Relaxed surfaces of Tl2CN2 (P-1)

Miller indices refer to the conventional cell with roughly a = 5.3 Å, b = 6.9 Å, c = 9.9 Å, alpha = 99.2°, beta = 98.5°, gamma = 112.3°. A slab's termination, or an adsorbate's site, needn't be the most stable one. Unless it was free, the lattice is the bulk crystal's, which may come from another functional.

A (01-1) slab (6 C, 12 N and 12 Tl atoms), relaxed in r2SCAN+rVV10:
30
Lattice="5.347 0 0 -1.2808 9.9649 0 0 0 24.1264" pbc="T T F"
Tl 1.562 5.42 7.26
Tl 2.583 1.489 7.791
Tl 4.012 8.633 7.818
N 3.022 3.815 8.615
C 4.129 4.32 8.807
N -0.155 4.892 9.038
N 2.429 7.078 9.09
N 4.267 0.506 9.449
C 1.396 7.664 9.417
C -0.018 1.075 9.701
N 0.359 8.248 9.735
N 1.084 1.583 9.905
Tl 1.53 3.922 10.715
Tl 4.172 6.544 10.904
Tl 2.581 0.116 11.335
Tl 4.323 3.026 12.791
Tl 1.451 6.562 13.222
Tl 4.093 9.184 13.411
N 0.473 1.558 14.221
C 1.575 2.067 14.426
N -0.083 4.858 14.391
N 2.636 2.636 14.677
C 4.227 5.443 14.709
N 3.194 6.028 15.036
N 0.431 8.214 15.088
C 1.494 8.786 15.319
N 2.601 9.291 15.511
Tl 4.321 1.652 16.336
Tl 1.611 4.473 16.308
Tl 4.061 7.686 16.867

A (03-2) slab (18 C, 36 N and 36 Tl atoms), relaxed in r2SCAN+rVV10 with the first 45 atoms held:
90
Lattice="5.347 0 0 -1.1142 28.1667 0 0 0 29.4219" pbc="T T F"
N -0.147 6.833 12.476
N 0.41 10.284 12.46
Tl 0.287 16.472 12.454
Tl 0 1.071 12.57
C 1.475 10.885 12.574
C 4.176 7.476 12.713
N 2.585 11.416 12.658
N 0.419 3.536 12.768
C 1.529 4.067 12.852
Tl 3.004 13.881 12.856
N 2.594 4.668 12.966
N 3.151 8.119 12.95
Tl 1.603 26.646 12.972
Tl -0.872 23.18 13.061
Tl 4.043 10.167 14.319
N 1.691 0.512 14.414
Tl 1.568 6.701 14.407
N 0.02 25.228 14.429
C 2.756 1.113 14.527
Tl 0.167 19.466 14.524
N 3.866 1.644 14.611
N 0.586 21.931 14.722
C -1.005 25.871 14.667
Tl 4.285 4.109 14.809
C 1.696 22.462 14.806
Tl 2.884 16.875 14.926
N 2.761 23.063 14.919
N 3.318 26.514 14.904
Tl 0.409 13.408 15.015
Tl 5.323 0.396 16.272
N 1.301 15.457 16.383
N 1.857 18.907 16.368
Tl 1.735 25.096 16.361
Tl 1.447 9.694 16.477
C 2.923 19.508 16.481
C 0.276 16.1 16.62
N 4.032 20.039 16.565
N 1.867 12.16 16.676
C 2.976 12.691 16.76
Tl 4.452 22.505 16.763
Tl 4.164 7.103 16.879
N 4.042 13.292 16.873
N 4.599 16.743 16.858
Tl 1.69 3.637 16.968
Tl 0.143 18.791 18.226
Tl 1.812 24.146 7.081
Tl 2.764 20.747 8.628
N 3.233 23.259 8.871
C -0.91 23.545 8.867
N 0.276 23.821 8.865
Tl 3.048 14.61 9.146
Tl 0.136 17.995 9.054
N 4.485 20.091 10.388
Tl 4.078 10.868 10.603
N 3.909 16.645 10.551
C 0.211 20.667 10.563
N 1.321 21.178 10.711
N 4.498 13.327 10.822
C 2.875 17.275 10.775
C 0.262 13.854 10.895
Tl 1.732 23.687 10.894
Tl 1.429 8.226 11.025
N 1.33 14.454 10.991
N 1.839 17.905 10.993
Tl 4.305 4.801 11.099
Tl 2.781 19.949 12.334
N 2.61 5.676 18.323
N 3.124 9.124 18.34
Tl 3.023 15.351 18.309
C 4.191 9.725 18.436
Tl 1.618 28.118 18.377
C 1.577 6.31 18.546
N -0.045 10.253 18.509
N 3.15 2.412 18.647
Tl -1.007 25.577 18.609
Tl 0.374 12.709 18.731
C 4.259 2.936 18.759
N 0.547 6.944 18.776
N -0.019 3.527 18.902
N 2.906 24.186 20.113
Tl 1.407 8.971 20.187
N 3.264 27.543 20.248
Tl 4.317 5.592 20.269
C 1.781 24.633 20.28
C -0.995 28.095 20.365
N 1.252 0.413 20.453
N 0.661 25.126 20.476
Tl 1.673 2.882 20.722
Tl -0.907 23.904 21.958
Tl 1.538 27.16 22.014
